Relaxed surfaces of Cs2CaSiTe4 (I-42m)

Miller indices refer to the conventional cell with roughly a = 9.1 Å, c = 7.8 Å. A slab's termination, or an adsorbate's site, needn't be the most stable one. Unless it was free, the lattice is the bulk crystal's, which may come from another functional.

A (110) slab (2 Ca, 4 Cs, 2 Si and 8 Te atoms), relaxed in r2SCAN+rVV10:
16
Lattice="7.4716 0 0 -3.6017 6.5462 0 0 0 29.2436" pbc="T T F"
Cs -1.064 4.709 8.411
Te 1.344 1.91 9.34
Te 0.938 5.581 11.329
Ca 7.392 0.121 11.42
Si 1.99 3.268 11.401
Te 4.497 3.63 11.436
Te 1.194 1.994 13.461
Cs -0.812 4.972 14.585
Cs 4.725 1.699 14.658
Te 3.129 5.267 15.783
Te 2.562 0.357 17.808
Ca 1.856 3.394 17.823
Si -3.547 6.541 17.843
Te -0.997 2.308 17.915
Te 3.279 5.183 19.903
Cs 4.473 1.436 20.833

A (100) slab (3 Ca, 6 Cs, 3 Si and 12 Te atoms), relaxed in r2SCAN+rVV10:
24
Lattice="7.6045 0 0 0 9.0959 0 0 0 28.3692" pbc="T T F"
Te 1.5 1.426 8.25
Te 6.104 7.67 8.25
Cs 3.802 4.548 9.528
Si 0 0 9.698
Ca 3.802 0 9.677
Cs 0 4.548 9.747
Te 6.067 1.473 11.133
Te 1.538 7.623 11.133
Te 2.294 3.121 12.709
Te 5.31 5.975 12.709
Cs 0 0 14.185
Cs 3.802 0 14.185
Ca 0 4.548 14.185
Si 3.802 4.548 14.185
Te 5.31 3.121 15.66
Te 2.294 5.975 15.66
Te 1.538 1.473 17.236
Te 6.067 7.623 17.236
Cs 0 4.548 18.622
Si 0 0 18.671
Ca 3.802 0 18.692
Cs 3.802 4.548 18.842
Te 6.104 1.426 20.119
Te 1.5 7.67 20.119

A (110) slab (3 Ca, 6 Cs, 3 Si and 12 Te atoms), relaxed in r2SCAN+rVV10 with the first 10 atoms held:
24
Lattice="7.4716 0 0 -3.6017 6.5462 0 0 0 35.6753" pbc="T T F"
Cs 4.703 1.637 14.622
Cs -0.833 4.91 14.622
Te 3.096 5.237 15.792
Si 0 0 17.838
Te 2.535 0.268 17.838
Te -0.987 2.35 17.838
Ca 1.935 3.273 17.838
Te 3.096 5.237 19.884
Cs 4.703 1.637 21.054
Cs -0.833 4.91 21.054
Cs -1.066 4.667 8.423
Te 1.317 1.861 9.345
Te 0.916 5.528 11.348
Ca 7.375 0.064 11.426
Si 1.968 3.216 11.407
Te 4.477 3.577 11.429
Te 1.172 1.939 13.465
Te 1.172 1.939 22.211
Ca 7.375 0.064 24.249
Te 4.477 3.577 24.247
Si 1.968 3.216 24.268
Te 0.916 5.528 24.327
Te 1.317 1.861 26.33
Cs -1.066 4.667 27.252
